Relaxed crystal structures

EuCuGa3 (I4mm), relaxed in r2SCAN:
{"group": "I4mm", "cell": {"a": 4.219, "c": 10.527}, "sites": [["Eu", "2a", 0, 0, 0], ["Cu", "2a", 0, 0, 0.3732], ["Ga", "2a", 0, 0, 0.6016], ["Ga", "4b", 0, 0.5, 0.2535]]}

VCuGa2 (P4/mmm), relaxed in r2SCAN:
{"group": "P4/mmm", "cell": {"a": 3.842, "c": 3.614}, "sites": [["V", "1a", 0, 0, 0], ["Cu", "1c", 0.5, 0.5, 0], ["Ga", "2e", 0, 0.5, 0.5]]}

VCu2Ga5 (I4/mmm), relaxed in r2SCAN:
{"group": "I4/mmm", "cell": {"a": 3.839, "c": 15.427}, "sites": [["V", "2a", 0, 0, 0], ["Ga", "2b", 0, 0, 0.5], ["Cu", "4e", 0, 0, 0.2523], ["Ga", "8g", 0, 0.5, 0.1343]]}

NbCuGa2 (P4/mmm), relaxed in PBE:
{"group": "P4/mmm", "cell": {"a": 3.984, "c": 3.794}, "sites": [["Nb", "1a", 0, 0, 0], ["Cu", "1c", 0.5, 0.5, 0], ["Ga", "2e", 0, 0.5, 0.5]]}

TiCuGa2 (P4/mmm), relaxed in PBE:
{"group": "P4/mmm", "cell": {"a": 3.942, "c": 3.782}, "sites": [["Ti", "1a", 0, 0, 0], ["Cu", "1c", 0.5, 0.5, 0], ["Ga", "2e", 0, 0.5, 0.5]]}

CoCuGa3 (P-3m1), relaxed in r2SCAN:
{"group": "P-3m1", "cell": {"a": 4.039, "c": 9.881}, "sites": [["Co", "2d", "1/3", "2/3", 0.3163], ["Cu", "2d", "1/3", "2/3", 0.823], ["Ga", "2c", 0, 0, 0.2785], ["Ga", "2d", "1/3", "2/3", 0.5642], ["Ga", "2d", "1/3", "2/3", 0.0736]]}

La2NiCuGa6 (P4mm), relaxed in r2SCAN:
{"group": "P4mm", "cell": {"a": 4.284, "c": 10.299}, "sites": [["La", "1a", 0, 0, 0], ["La", "1b", 0.5, 0.5, 0.5078], ["Cu", "1a", 0, 0, 0.3679], ["Ni", "1b", 0.5, 0.5, 0.8635], ["Ga", "1a", 0, 0, 0.6027], ["Ga", "1b", 0.5, 0.5, 0.093], ["Ga", "2c", 0.5, 0, 0.2526], ["Ga", "2c", 0.5, 0, 0.758]]}
